Relaxed surfaces of CsNi2Si2 (I4/mmm)

Miller indices refer to the conventional cell with roughly a = 3.9 Å, c = 14.1 Å. A slab's termination, or an adsorbate's site, needn't be the most stable one. Unless it was free, the lattice is the bulk crystal's, which may come from another functional.

A (001) slab (4 Cs, 8 Ni and 8 Si atoms), relaxed in r2SCAN:
20
Lattice="5.46 0 0 0 5.46 0 0 0 31.3049" pbc="T T F"
Cs 0 0 8.457
Si 2.73 0 10.758
Si 0 2.73 10.758
Ni 1.37 1.37 11.923
Ni 4.09 1.37 11.923
Ni 1.37 4.09 11.923
Ni 4.09 4.09 11.923
Si 0 0 13.061
Si 2.73 2.73 13.092
Cs 2.73 0 15.652
Cs 0 2.73 15.652
Si 0 0 18.213
Si 2.73 2.73 18.244
Ni 1.36 1.36 19.382
Ni 4.1 1.36 19.382
Ni 1.36 4.1 19.382
Ni 4.1 4.1 19.382
Si 2.73 0 20.547
Si 0 2.73 20.547
Cs 2.73 2.73 22.848

A (103) slab (5 Cs, 10 Ni and 10 Si atoms), relaxed in r2SCAN with the first 7 atoms held:
25
Lattice="3.8608 0 0 -1.9304 9.446 0 0 0 30.1054" pbc="T T F"
Ni 1.93 8.843 12.765
Ni 0 7.66 14.29
Si 1.93 8.573 14.999
Cs 1.93 2.345 15.053
Si 0 5.563 15.106
Ni 1.93 6.476 15.815
Ni 0 5.293 17.34
Si 1.93 0.188 8.801
Cs 1.93 6.52 8.913
Ni 0 0.791 9.491
Si 0 3.156 9.606
Ni 1.93 2.278 9.834
Ni 1.93 0.282 11.159
Si 0 1.478 11.615
Si 0 7.759 12.075
Cs 1.93 4.785 12.291
Cs 0 9.351 17.815
Si 1.93 6.377 18.03
Si 0 3.212 18.49
Ni 1.93 4.408 18.947
Ni 1.93 2.412 20.272
Si 0 1.534 20.5
Ni 0 3.899 20.614
Cs 0 7.616 21.193
Si 1.93 4.502 21.304

A (103) slab (7 Cs, 14 Ni and 14 Si atoms), relaxed in r2SCAN with the first 7 atoms held:
35
Lattice="3.8608 0 0 -1.9304 9.446 0 0 0 36.2056" pbc="T T F"
Ni 1.93 6.476 15.815
Ni 0 5.293 17.34
Si 1.93 6.206 18.049
Cs 0 9.424 18.103
Si 0 3.196 18.156
Ni 1.93 4.109 18.865
Ni 0 2.926 20.39
Si 1.93 0.149 8.672
Cs 1.93 6.463 8.872
Ni 0 0.732 9.379
Si 0 3.108 9.572
Ni 1.93 2.215 9.738
Ni 1.93 0.196 11.036
Si 0 1.401 11.506
Si 0 7.688 12.013
Cs 1.93 4.722 12.286
Ni 1.93 8.776 12.622
Ni 0 7.62 14.244
Si 1.93 8.541 14.889
Cs 1.93 2.256 15.003
Si 0 5.538 15.133
Si 1.93 3.864 21.073
Cs 0 7.145 21.202
Si 0 0.86 21.317
Ni 1.93 1.782 21.962
Ni 0 0.625 23.584
Cs 0 4.679 23.92
Si 1.93 1.714 24.192
Si 1.93 8.001 24.699
Ni 0 9.206 25.17
Ni 0 7.187 26.467
Si 1.93 6.294 26.634
Ni 1.93 8.67 26.826
Cs 0 2.939 27.333
Si 0 9.253 27.534

A (105) slab (6 Cs, 12 Ni and 12 Si atoms), relaxed in r2SCAN with the first 10 atoms held:
30
Lattice="3.8608 0 0 -1.9304 12.2004 0 0 0 29.9586" pbc="T T F"
Ni 0 8.374 12.913
Si 0 6.139 13.179
Si 1.93 9.081 13.828
Ni 1.93 6.847 14.094
Cs 0 12.183 14.684
Ni 0 5.319 15.274
Si 0 3.085 15.54
Si 1.93 6.027 16.189
Ni 1.93 3.792 16.455
Cs 0 9.129 17.046
Si 0 10.525 8.799
Si 0 1.476 9.404
Ni 1.93 11.169 9.485
Ni 1.93 0.57 9.689
Cs 1.93 6.072 9.872
Si 0 8.878 10.692
Ni 0 11.055 11.248
Si 1.93 12.181 11.471
Ni 1.93 9.656 11.708
Cs 1.93 3.105 12.449
Ni 0 2.287 17.658
Si 0 0.058 17.846
Si 1.93 3.004 18.582
Ni 1.93 0.752 18.797
Cs 0 6.042 19.276
Ni 1.93 11.547 19.933
Si 1.93 9.239 20.255
Ni 0 10.099 20.387
Si 1.93 0 20.937
Cs 0 2.753 21.68

A (107) slab (6 Cs, 12 Ni and 12 Si atoms), relaxed in r2SCAN with the first 10 atoms held:
30
Lattice="3.8608 0 0 -1.9304 15.4365 0 0 0 26.8036" pbc="T T F"
Si 1.93 13.529 11.923
Ni 0 0.342 12.002
Cs 0 7.215 12.469
Ni 0 14.088 12.935
Si 1.93 0.901 13.014
Si 1.93 10.15 13.789
Ni 1.93 12.399 13.868
Cs 0 3.835 14.335
Ni 0 10.709 14.802
Si 0 12.958 14.881
Si 0 2.061 7.754
Ni 0 4.272 8.079
Ni 1.93 2.691 8.841
Cs 0 14.441 8.796
Si 1.93 4.944 9.07
Si 0 1.633 10.138
Ni 0 3.838 10.412
Cs 0 10.769 10.851
Ni 1.93 2.144 11.218
Si 1.93 4.415 11.435
Si 1.93 6.635 15.369
Ni 1.93 8.907 15.586
Cs 0 0.282 15.953
Ni 0 7.213 16.392
Si 0 9.418 16.666
Si 1.93 6.106 17.733
Ni 1.93 8.36 17.962
Cs 1.93 12.046 18.008
Ni 0 6.779 18.724
Si 0 8.99 19.05

A (217) slab (9 Cs, 18 Ni and 18 Si atoms), relaxed in r2SCAN with the first 18 atoms held:
45
Lattice="8.633 0 0 0.8633 9.6025 0 0 0 28.1209" pbc="T T F"
Si 8.633 9.231 11.823
Ni 1.727 7.789 11.88
Cs 6.906 3.26 12.215
Si 6.043 6.891 12.608
Ni 4.317 8.333 12.551
Si 4.317 0.716 13.165
Ni 6.906 8.876 13.222
Cs 3.453 4.346 13.557
Si 2.59 7.977 13.95
Ni 0.863 9.419 13.893
Si 0.863 1.802 14.507
Ni 2.59 0.36 14.564
Cs 8.633 5.433 14.899
Ni 5.18 0.903 15.235
Si 7.77 9.064 15.291
Si 6.043 2.889 15.849
Ni 7.77 1.447 15.905
Cs 5.18 6.52 16.241
Cs 2.905 6.526 7.076
Si 8.34 4.044 8.611
Ni 6.57 5.219 9.057
Si 7.163 7.298 9.153
Cs 5.498 1.123 9.259
Ni 8.959 5.959 9.379
Si 4.576 4.843 9.853
Ni 2.823 6.082 10.33
Ni 5.307 6.884 10.507
Si 3.458 8.182 10.462
Cs 1.793 2.058 10.794
Ni 7.832 7.229 11.306
Si 0.921 5.712 11.454
Ni 1.685 1.873 16.495
Si 3.443 0.419 16.681
Ni 4.087 2.583 16.879
Si 2.274 3.963 17.182
Ni 6.384 2.067 17.892
Si 8.695 2.303 17.98
Cs 1.455 8.133 17.986
Si 4.37 1.376 18.822
Ni 2.393 2.42 18.847
Ni 0.666 4.298 18.832
Si 7.061 3.964 18.876
Ni 4.784 3.602 19.059
Si 2.824 4.593 19.51
Cs 5.66 7.139 20.444

A (105) slab (12 Cs, 24 Ni and 24 Si atoms), relaxed in r2SCAN with the first 22 atoms held:
60
Lattice="7.7216 0 0 -1.9304 12.2004 0 0 0 30.5489" pbc="T T F"
Cs 1.93 6.092 12.913
Cs 5.791 6.092 12.913
Ni 0 11.428 13.503
Ni 3.861 11.428 13.503
Si 0 9.194 13.769
Si 3.861 9.194 13.769
Si 1.93 12.136 14.418
Si 5.791 12.136 14.418
Ni 1.93 9.901 14.684
Ni 5.791 9.901 14.684
Cs 1.93 3.037 15.274
Cs 5.791 3.037 15.274
Ni 0 8.374 15.865
Ni 3.861 8.374 15.865
Si 0 6.139 16.131
Si 3.861 6.139 16.131
Si 1.93 9.081 16.78
Si 5.791 9.081 16.78
Ni 1.93 6.847 17.046
Ni 5.791 6.847 17.046
Cs 0 12.183 17.636
Cs 3.861 12.183 17.636
Cs 0.143 0.124 8.069
Si 5.74 2.716 8.967
Si 1.955 2.941 9.013
Ni 5.772 4.902 9.206
Si -0.014 5.708 9.66
Si 3.846 5.722 9.688
Ni -0.077 3.441 9.926
Ni 3.917 3.469 9.99
Ni 1.914 4.862 10.093
Cs 1.925 9.19 10.544
Cs 5.796 9.108 10.65
Ni 1.933 2.246 11.181
Ni 5.783 2.164 11.177
Si 1.931 0.002 11.367
Si 3.869 12.137 11.363
Si 3.873 2.943 12.138
Si -0.016 2.958 12.087
Ni -0.001 0.71 12.291
Ni 3.867 0.697 12.292
Ni 0.001 5.365 18.258
Ni 3.855 5.377 18.257
Si 3.849 3.131 18.411
Si 0.016 3.116 18.462
Si 1.922 6.138 19.185
Si 5.791 6.073 19.182
Ni 5.788 3.829 19.368
Ni 1.939 3.911 19.372
Cs -0.005 9.167 19.899
Cs 3.867 9.085 20.005
Ni 5.808 1.212 20.456
Ni 0.077 2.634 20.623
Ni 3.805 2.605 20.559
Si 0.014 0.367 20.889
Si 3.876 0.352 20.861
Ni 1.949 1.172 21.343
Si 5.767 3.134 21.536
Si 1.982 3.359 21.582
Cs -0.143 5.951 22.48
